Relaxed structures: Fm-3m Pt(110) on Pnma LaAsTe(001)

6 cells of Pt(110) on 2 of LaAsTe(001), with [001] along [100]; the film is strained by +0.4% and +0.2% in the plane and −0.1% along its normal. The learned potential PET-MAD placed the film on the substrate, for up to three pairs of terminations. DFT then relaxed up to 6 Å on each side of the interface, with the rest of the substrate held and the rest of the film rigid, and the same atoms of each slab alone.

The interface (As20La20Pt54Te20), relaxed in r2SCAN+rVV10:
114
Lattice="0 7.8981 0 -8.3667 0 0 0 0 50.4" pbc="T T F"
Te -7.319 3.256 6.837
Te -3.135 3.256 6.837
La -5.221 5.448 7.424
La -1.038 5.448 7.424
As -5.231 0.599 8.058
As -1.048 0.599 8.058
As -7.319 7.234 8.971
As -3.136 7.234 8.971
La -7.321 2.127 10.121
La -3.137 2.127 10.121
Te -5.228 4.531 10.367
Te -1.045 4.531 10.367
Te -5.229 0.729 12.237
Te -1.046 0.729 12.237
La -7.321 6.134 12.184
La -3.138 6.134 12.184
As -7.321 3.251 13.399
As -3.138 3.251 13.399
As -5.229 4.647 14.198
As -1.046 4.647 14.198
La -5.229 1.764 15.413
La -1.046 1.764 15.413
Te -7.321 7.169 15.36
Te -3.138 7.169 15.36
Te -7.321 3.22 17.417
Te -3.138 3.22 17.417
La -5.229 5.713 17.364
La -1.046 5.713 17.364
As -5.229 0.698 18.579
As -1.046 0.698 18.579
As -7.321 7.2 19.378
As -3.138 7.2 19.378
Te -5.229 4.678 20.54
Te -1.046 4.678 20.54
La -7.321 2.185 20.593
La -3.138 2.185 20.593
La -7.321 6.134 22.544
La -3.138 6.134 22.544
Te -5.229 0.729 22.597
Te -1.046 0.729 22.597
As -7.321 3.251 23.759
As -3.138 3.251 23.759
As -5.229 4.647 24.558
As -1.046 4.647 24.558
Te -7.321 7.169 25.72
Te -3.138 7.169 25.72
La -5.229 1.764 25.773
La -1.046 1.764 25.773
La -5.188 5.642 27.625
La -1.025 5.741 27.713
Te -7.344 3.231 27.756
Te -3.101 3.228 27.84
As -5.182 0.629 28.857
As -1.391 0.636 28.953
As -6.959 7.041 29.713
As -3.232 7.145 29.751
La -7.55 1.762 30.765
Te -5.425 4.767 30.856
Te -0.882 5.064 30.962
La -3.314 1.996 31.178
Pt -3.156 4.597 32.032
Pt -6.217 6.896 32.201
Pt -3.437 7.316 32.303
Pt -0.621 7.067 32.608
Pt -6.031 3.192 32.776
Pt -0.711 3.187 32.751
Pt -7.515 1.143 33.773
Pt -4.739 1.193 33.905
Pt -1.991 1.199 33.926
Pt -7.541 5.165 34.051
Pt -4.76 5.279 34.051
Pt -1.932 5.25 34.223
Pt -3.375 3.19 35.296
Pt -6.186 7.182 35.332
Pt -3.38 7.211 35.326
Pt -6.157 3.135 35.414
Pt -0.577 3.115 35.423
Pt -0.535 7.194 35.417
Pt -4.759 1.21 36.736
Pt -2.002 1.212 36.75
Pt -7.549 1.2 36.753
Pt -7.551 5.142 36.78
Pt -4.765 5.169 36.752
Pt -1.995 5.151 36.823
Pt -6.168 3.178 38.151
Pt -3.379 3.178 38.151
Pt -0.59 3.178 38.151
Pt -6.168 7.127 38.151
Pt -3.379 7.127 38.151
Pt -0.59 7.127 38.151
Pt -7.56 1.204 39.51
Pt -4.771 1.204 39.51
Pt -1.982 1.204 39.51
Pt -7.56 5.153 39.51
Pt -4.771 5.153 39.51
Pt -1.982 5.153 39.51
Pt -6.164 3.18 40.887
Pt -3.375 3.18 40.887
Pt -0.586 3.18 40.887
Pt -6.164 7.129 40.887
Pt -3.375 7.129 40.887
Pt -0.586 7.129 40.887
Pt -7.555 1.205 42.388
Pt -4.766 1.205 42.388
Pt -1.977 1.205 42.388
Pt -7.555 5.154 42.388
Pt -4.766 5.154 42.388
Pt -1.977 5.154 42.388
Pt -6.157 3.18 43.555
Pt -3.368 3.18 43.555
Pt -0.579 3.18 43.555
Pt -6.157 7.129 43.555
Pt -3.368 7.129 43.555
Pt -0.579 7.129 43.555

The strained slab of Fm-3m Pt(110) alone (Pt54), relaxed in r2SCAN+rVV10:
54
Lattice="0 7.8981 0 -8.3667 0 0 0 0 24" pbc="T T F"
Pt -6.159 7.121 6.65
Pt -3.369 7.121 6.65
Pt -6.158 3.172 6.65
Pt -3.369 3.172 6.65
Pt -0.58 3.172 6.65
Pt -0.58 7.121 6.65
Pt -7.555 1.197 7.785
Pt -4.766 1.197 7.784
Pt -1.977 1.197 7.785
Pt -7.555 5.146 7.785
Pt -4.766 5.147 7.785
Pt -1.977 5.146 7.785
Pt -6.166 3.171 9.299
Pt -3.377 3.171 9.299
Pt -0.588 3.171 9.299
Pt -6.166 7.12 9.299
Pt -3.377 7.12 9.299
Pt -0.588 7.12 9.299
Pt -7.562 1.196 10.625
Pt -4.773 1.196 10.625
Pt -1.984 1.196 10.625
Pt -7.562 5.145 10.625
Pt -4.773 5.145 10.625
Pt -1.984 5.145 10.625
Pt -6.167 3.17 12.009
Pt -3.378 3.17 12.009
Pt -0.589 3.17 12.009
Pt -6.167 7.12 12.009
Pt -3.378 7.12 12.009
Pt -0.589 7.12 12.009
Pt -7.559 1.197 13.367
Pt -4.771 1.197 13.367
Pt -1.982 1.197 13.367
Pt -7.559 5.146 13.367
Pt -4.771 5.146 13.367
Pt -1.982 5.146 13.367
Pt -6.163 3.173 14.744
Pt -3.374 3.173 14.744
Pt -0.585 3.173 14.744
Pt -6.163 7.122 14.744
Pt -3.374 7.122 14.744
Pt -0.585 7.122 14.744
Pt -7.554 1.197 16.245
Pt -4.765 1.197 16.245
Pt -1.976 1.197 16.245
Pt -7.554 5.146 16.245
Pt -4.765 5.146 16.245
Pt -1.976 5.146 16.245
Pt -6.156 3.172 17.412
Pt -3.367 3.172 17.412
Pt -0.578 3.172 17.412
Pt -6.156 7.121 17.412
Pt -3.367 7.121 17.412
Pt -0.578 7.121 17.412
